Relaxed point defects in MgHf3N (Cmcm)

Each is one defect in a periodic cell, named by the atoms that it adds and removes. Nearby atoms may have rearranged, and its site needn't be the most stable one. Unless it was free, the lattice is the bulk crystal's, which may come from another functional.

One interstitial O atom (Hf42Mg14N14O), relaxed in r2SCAN with the lattice free:
71
Lattice="0 -0.002 9.202 11.4131 5.9201 -0.0013 22.8262 23.6805 -0.0053" pbc="T T T"
Hf 1.632 1.506 0.308
Hf 9.786 7.374 0.255
Hf 14.68 13.317 0.26
Hf 17.943 13.314 0.253
Hf 19.56 19.234 0.252
Hf 22.824 19.237 0.259
Hf 27.717 25.134 0.251
O 13.045 9.494 1.024
Mg 3.301 3.007 2.312
Hf 8.15 5.628 2.29
Mg 11.376 8.927 2.31
Hf 13.045 11.469 2.278
Hf 16.312 11.549 2.286
Mg 16.316 14.863 2.287
Mg 19.564 14.854 2.288
Hf 17.94 17.469 2.287
Hf 21.191 17.469 2.285
Mg 21.187 20.783 2.285
Mg 24.458 20.79 2.282
Hf 22.828 23.386 2.284
Hf 26.088 23.386 2.284
Mg 29.352 26.695 2.285
Hf 1.632 1.457 4.328
Hf 9.78 7.384 4.328
Hf 14.678 13.316 4.308
Hf 17.935 13.308 4.318
Hf 19.568 19.228 4.317
Hf 22.825 19.236 4.307
Hf 27.723 25.144 4.324
N 8.154 5.927 4.591
N 11.413 5.926 4.594
N 13.045 11.869 4.56
N 16.3 11.859 4.585
N 17.936 17.768 4.589
N 21.203 17.779 4.584
N 26.091 23.686 4.59
Hf 6.517 4.474 4.86
Hf 11.415 10.402 4.856
Hf 14.675 10.402 4.856
Hf 16.307 16.31 4.862
Hf 19.573 16.314 4.857
Hf 24.458 22.229 4.859
Hf 32.609 28.151 4.859
Mg 4.876 2.932 6.9
Hf 8.151 6.236 6.889
Hf 11.425 6.254 6.891
Mg 13.045 8.85 6.855
Mg 9.8 8.852 6.899
Hf 13.045 12.148 6.884
Hf 16.309 12.157 6.888
Mg 14.674 14.76 6.886
Mg 17.943 14.765 6.887
Hf 17.939 18.076 6.887
Hf 21.194 18.077 6.887
Mg 22.829 20.68 6.885
Hf 26.078 24.015 6.887
Mg 30.973 26.605 6.884
Hf 6.52 4.47 8.924
Hf 16.304 16.306 8.916
Hf 19.57 16.31 8.921
Hf 24.458 22.245 8.91
Hf 32.612 28.146 8.913
Hf 11.422 10.392 8.95
Hf 14.668 10.392 8.95
N 0.009 0.001 9.184
N 8.156 5.926 9.186
N 13.045 11.927 9.168
N 16.307 11.851 9.188
N 17.935 17.766 9.184
N 21.197 17.771 9.187
N 26.081 23.682 9.179
